Relaxed surfaces of BaRhSiH (P4/nmm)

Miller indices refer to the conventional cell with roughly a = 4.2 Å, c = 9.1 Å. A slab's termination, or an adsorbate's site, needn't be the most stable one. Unless it was free, the lattice is the bulk crystal's, which may come from another functional.

A (001) slab (4 Ba, 4 H, 4 Rh and 4 Si atoms), relaxed in r2SCAN:
16
Lattice="4.1387 0 0 0 4.1387 0 0 0 34.8021" pbc="T T F"
H 1.051 1.02 9.842
Ba 3.12 3.09 9.844
Si 1.051 1.02 11.57
Rh 3.12 1.02 12.671
Rh 1.051 3.09 12.671
Si 3.12 3.09 13.853
Ba 1.051 1.02 15.867
H 3.12 1.02 17.46
H 1.051 3.09 17.46
Ba 3.12 3.09 19.053
Si 1.051 1.02 21.067
Rh 3.12 1.02 22.248
Rh 1.051 3.09 22.248
Si 3.12 3.09 23.349
Ba 1.051 1.02 25.076
H 3.12 3.09 25.078

A (001) slab (4 Ba, 4 H, 4 Rh and 4 Si atoms), relaxed in r2SCAN with the first 8 atoms held:
16
Lattice="4.1387 0 0 0 4.1387 0 0 0 32.7879" pbc="T T F"
Si 1.035 1.035 13.092
Rh 3.104 1.035 14.239
Rh 1.035 3.104 14.239
Si 3.104 3.104 15.387
Ba 1.035 1.035 17.401
H 3.104 1.035 18.99
H 1.035 3.104 18.99
Ba 3.104 3.104 20.579
Ba 1.035 1.035 8.048
H 3.104 1.035 9.464
H 1.035 3.104 9.464
Ba 3.104 3.104 11.203
Si 1.035 1.035 22.597
Rh 3.104 1.035 23.697
Rh 1.035 3.104 23.697
Si 3.104 3.104 24.778
